Relaxed structures: Fm-3m BaF2(111) on Fm-3m MgO(100)

5 cells of BaF2(111) on 9 of MgO(100), with [10-1] along [001]; the film is strained by −0.1% and −3.9% in the plane and +1.8% along its normal. The learned potential PET-MAD placed the film on the substrate, for up to three pairs of terminations. DFT then relaxed up to 6 Å on each side of the interface, with the rest of the substrate held and the rest of the film rigid, and the same atoms of each slab alone.

The interface (30 Ba, 60 F, 81 Mg and 81 O atoms), relaxed in r2SCAN+rVV10:
252
Lattice="2.9591 2.9591 0 -14.7953 11.8363 0 0 0 53.76" pbc="T T F"
O -1.482 1.479 7.32
O 1.477 1.479 7.32
Mg -2.962 2.959 7.336
Mg -0.003 2.959 7.336
Mg 2.956 2.959 7.336
O -4.441 4.438 7.32
O -1.482 4.438 7.32
Mg -5.921 5.918 7.336
Mg -2.962 5.918 7.336
O -7.4 7.398 7.32
O -4.441 7.397 7.32
Mg -8.88 8.877 7.336
Mg -5.921 8.877 7.336
O -10.359 10.357 7.32
O -7.4 10.357 7.32
Mg -11.839 11.836 7.336
Mg -8.88 11.836 7.336
O -10.359 13.316 7.32
Mg -1.482 1.479 9.424
Mg 1.477 1.479 9.424
O -2.962 2.958 9.443
O -0.003 2.958 9.443
O 2.956 2.958 9.443
Mg -4.441 4.439 9.424
Mg -1.482 4.439 9.424
O -5.921 5.918 9.443
O -2.962 5.918 9.443
Mg -7.4 7.397 9.424
Mg -4.441 7.397 9.424
O -8.88 8.877 9.443
O -5.921 8.877 9.443
Mg -10.359 10.357 9.424
Mg -7.4 10.357 9.424
O -11.839 11.836 9.443
O -8.88 11.836 9.443
Mg -10.359 13.316 9.424
O -1.481 1.479 11.536
O 1.478 1.479 11.536
Mg -2.961 2.959 11.518
Mg -0.002 2.959 11.518
Mg 2.957 2.959 11.518
O -4.44 4.438 11.536
O -1.481 4.438 11.536
Mg -5.92 5.918 11.518
Mg -2.961 5.918 11.518
O -7.399 7.397 11.536
O -4.44 7.397 11.536
Mg -8.879 8.877 11.518
Mg -5.92 8.877 11.518
O -10.358 10.356 11.536
O -7.399 10.356 11.536
Mg -11.838 11.836 11.518
Mg -8.879 11.836 11.518
O -10.358 13.315 11.536
O 0 0 13.618
Mg -1.479 1.48 13.618
Mg 1.48 1.479 13.618
O -2.959 2.959 13.618
O 0 2.959 13.618
Mg -4.439 4.439 13.618
Mg -1.479 4.439 13.618
O -5.918 5.918 13.618
O -2.959 5.918 13.618
Mg -7.398 7.398 13.618
Mg -4.439 7.398 13.618
O -8.877 8.877 13.618
O -5.918 8.877 13.618
Mg -10.357 10.357 13.618
Mg -7.398 10.357 13.618
O -11.836 11.836 13.618
O -8.877 11.836 13.618
Mg -10.357 13.316 13.618
Mg 0 0 15.711
O -1.479 1.48 15.711
O 1.48 1.479 15.711
Mg -2.959 2.959 15.711
Mg 0 2.959 15.711
O -4.439 4.439 15.711
O -1.479 4.439 15.711
Mg -5.918 5.918 15.711
Mg -2.959 5.918 15.711
O -7.398 7.398 15.711
O -4.439 7.398 15.711
Mg -8.877 8.877 15.711
Mg -5.918 8.877 15.711
O -10.357 10.357 15.711
O -7.398 10.357 15.711
Mg -11.836 11.836 15.711
Mg -8.877 11.836 15.711
O -10.357 13.316 15.711
O 0 0 17.803
Mg -1.479 1.48 17.803
Mg 1.48 1.479 17.803
O -2.959 2.959 17.803
O 0 2.959 17.803
Mg -4.439 4.439 17.803
Mg -1.479 4.439 17.803
O -5.918 5.918 17.803
O -2.959 5.918 17.803
Mg -7.398 7.398 17.803
Mg -4.439 7.398 17.803
O -8.877 8.877 17.803
O -5.918 8.877 17.803
Mg -10.357 10.357 17.803
Mg -7.398 10.357 17.803
O -11.836 11.836 17.803
O -8.877 11.836 17.803
Mg -10.357 13.316 17.803
Mg -0.008 0.008 19.895
O -1.482 1.483 19.914
O 1.478 1.481 19.894
Mg -2.951 2.951 19.919
Mg -0.006 2.965 19.917
O -4.433 4.434 19.897
O -1.475 4.435 19.915
Mg -5.916 5.916 19.886
Mg -2.946 5.905 19.896
O -7.405 7.405 19.907
O -4.442 7.401 19.889
Mg -8.879 8.879 19.918
Mg -5.929 8.888 19.901
O -10.345 10.345 19.915
O -7.399 10.358 19.924
Mg -11.829 11.829 19.887
Mg -8.869 11.828 19.913
O -10.349 13.308 19.89
O -5.917 5.917 21.948
O -11.817 11.817 21.943
O -0.001 0.001 21.966
Mg 1.466 1.494 21.976
O -2.958 2.958 22.045
O 0.001 2.958 22.044
Mg -4.414 4.414 21.986
O -2.954 5.914 21.977
Mg -7.409 7.409 22.003
Mg -4.44 7.399 21.952
O -5.932 8.891 22.004
Mg -10.33 10.331 22.046
O -8.871 11.83 22.048
Mg -10.348 13.307 21.96
Mg -1.496 1.496 22.061
Mg -1.46 4.42 22.073
O -8.871 8.871 22.076
Mg -7.411 10.37 22.077
Mg -11.838 11.838 23.927
Mg -5.9 5.9 23.973
Mg -2.981 5.94 23.999
O -4.44 7.399 24.026
Mg -5.894 8.853 24.048
Mg -11.827 14.786 24.008
O -4.472 4.472 24.139
O -13.255 13.255 24.052
O -10.384 13.344 24.074
O -1.45 1.45 24.199
O -1.514 4.473 24.206
O -7.34 7.34 24.16
O -10.386 10.385 24.213
Mg -8.928 11.887 24.224
Mg 0.042 2.917 24.251
Mg -2.969 2.969 24.292
Mg -8.845 8.846 24.302
O -7.391 10.351 24.274
F 0.452 2.508 26.225
F -3.056 3.056 26.388
F -8.502 8.502 26.411
F -9.409 12.369 26.466
F -4.232 7.191 26.861
Ba -11.853 11.853 27.277
Ba -2.467 5.426 27.383
Ba -6.622 6.621 27.409
Ba -7.761 10.72 27.433
Ba -1.381 1.382 27.451
F -11.353 14.313 28.082
F -4.82 4.82 28.369
F -6.051 9.01 28.372
F -10.208 10.208 28.384
F -0.791 3.751 28.483
F -11.956 11.956 29.971
F -1.243 1.243 30.124
F -2.464 5.423 30.115
F -6.611 6.611 30.075
F -7.784 10.743 30.125
Ba -4.844 4.843 31.021
Ba -10.169 10.168 31.044
Ba -11.354 14.313 31.014
Ba -0.714 3.673 31.073
Ba -6.017 8.976 31.054
F 1.055 1.904 31.984
F -3.088 3.087 31.984
F -4.271 7.23 31.984
F -8.414 8.414 31.984
F -9.597 12.556 31.984
F -0.689 3.649 33.736
F -4.832 4.832 33.736
F -6.015 8.975 33.736
F -10.158 10.159 33.736
F -11.341 14.301 33.736
Ba 1.071 1.888 34.669
Ba -3.072 3.072 34.669
Ba -4.255 7.215 34.669
Ba -8.398 8.398 34.669
Ba -9.582 12.541 34.669
F -1.312 1.312 35.603
F -2.496 5.455 35.603
F -6.638 6.638 35.603
F -7.822 10.781 35.603
F -11.965 11.965 35.603
F 1.087 1.873 37.354
F -3.056 3.057 37.354
F -4.24 7.199 37.354
F -8.382 8.383 37.354
F -9.566 12.526 37.354
Ba -1.296 1.297 38.287
Ba -2.48 5.439 38.287
Ba -6.623 6.623 38.287
Ba -7.806 10.765 38.287
Ba -11.949 11.949 38.287
F -0.72 3.679 39.221
F -4.863 4.863 39.221
F -6.047 9.005 39.221
F -10.189 10.189 39.221
F -11.373 14.332 39.221
F -1.281 1.281 40.972
F -2.464 5.424 40.972
F -6.607 6.608 40.972
F -7.791 10.75 40.972
F -11.933 11.934 40.972
Ba -0.712 3.669 41.917
Ba -4.855 4.852 41.917
Ba -6.039 8.995 41.917
Ba -10.181 10.179 41.917
Ba -11.365 14.321 41.917
F 1.046 1.915 42.868
F -3.096 3.099 42.868
F -4.28 7.242 42.868
F -8.423 8.425 42.868
F -9.606 12.568 42.868
F -0.7 3.657 44.578
F -4.843 4.841 44.578
F -6.026 8.983 44.578
F -10.169 10.167 44.578
F -11.353 14.31 44.578
Ba 1.058 1.898 45.532
Ba -3.085 3.082 45.532
Ba -4.269 7.224 45.532
Ba -8.411 8.408 45.532
Ba -9.595 12.551 45.532
F -1.323 1.324 46.413
F -2.507 5.467 46.413
F -6.65 6.651 46.413
F -7.833 10.793 46.413
F -11.976 11.977 46.413

The strained slab of Fm-3m BaF2(111) alone (30 Ba and 60 F atoms), relaxed in r2SCAN+rVV10:
90
Lattice="2.9591 2.9591 0 -14.7953 11.8363 0 0 0 33.6" pbc="T T F"
F 1.121 1.837 6.866
F -3.021 3.019 6.867
F -4.204 7.161 6.865
F -8.347 8.346 6.867
F -9.53 12.489 6.867
Ba -1.263 1.258 7.746
Ba -2.447 5.401 7.746
Ba -6.588 6.585 7.744
Ba -7.772 10.728 7.748
Ba -11.914 11.912 7.746
F -0.687 3.643 8.7
F -4.83 4.826 8.7
F -6.012 8.969 8.7
F -10.154 10.153 8.7
F -11.339 14.297 8.701
F -1.249 1.248 10.41
F -2.433 5.391 10.409
F -6.574 6.574 10.41
F -7.759 10.718 10.411
F -11.9 11.901 10.41
Ba -0.678 3.636 11.361
Ba -4.82 4.819 11.361
Ba -6.004 8.961 11.362
Ba -10.146 10.146 11.362
Ba -11.331 14.288 11.361
F 1.078 1.882 12.306
F -3.064 3.065 12.306
F -4.248 7.208 12.306
F -8.391 8.392 12.306
F -9.574 12.534 12.306
F -0.666 3.626 14.057
F -4.808 4.81 14.057
F -5.992 8.953 14.057
F -10.135 10.136 14.057
F -11.318 14.279 14.057
Ba 1.094 1.866 14.991
Ba -3.048 3.05 14.991
Ba -4.232 7.192 14.991
Ba -8.375 8.376 14.991
Ba -9.558 12.519 14.991
F -1.289 1.29 15.924
F -2.473 5.433 15.924
F -6.615 6.616 15.924
F -7.799 10.759 15.924
F -11.941 11.943 15.924
F 1.11 1.851 17.676
F -3.033 3.035 17.676
F -4.216 7.177 17.676
F -8.359 8.361 17.676
F -9.543 12.504 17.676
Ba -1.273 1.274 18.609
Ba -2.457 5.417 18.609
Ba -6.599 6.601 18.609
Ba -7.783 10.743 18.609
Ba -11.926 11.927 18.609
F -0.697 3.657 19.542
F -4.84 4.841 19.542
F -6.023 8.983 19.542
F -10.166 10.167 19.542
F -11.35 14.31 19.542
F -1.257 1.259 21.294
F -2.441 5.402 21.294
F -6.584 6.585 21.294
F -7.767 10.728 21.294
F -11.91 11.912 21.294
Ba -0.689 3.647 22.239
Ba -4.832 4.83 22.239
Ba -6.015 8.973 22.239
Ba -10.158 10.157 22.239
Ba -11.342 14.299 22.239
F 1.07 1.893 23.19
F -3.073 3.077 23.19
F -4.257 7.22 23.19
F -8.399 8.403 23.19
F -9.583 12.546 23.19
F -0.677 3.635 24.9
F -4.819 4.819 24.9
F -6.003 8.961 24.9
F -10.146 10.145 24.9
F -11.329 14.288 24.9
Ba 1.081 1.876 25.854
Ba -3.062 3.06 25.854
Ba -4.245 7.202 25.854
Ba -8.388 8.386 25.854
Ba -9.572 12.529 25.854
F -1.3 1.302 26.735
F -2.484 5.445 26.735
F -6.626 6.628 26.735
F -7.81 10.771 26.735
F -11.953 11.955 26.735
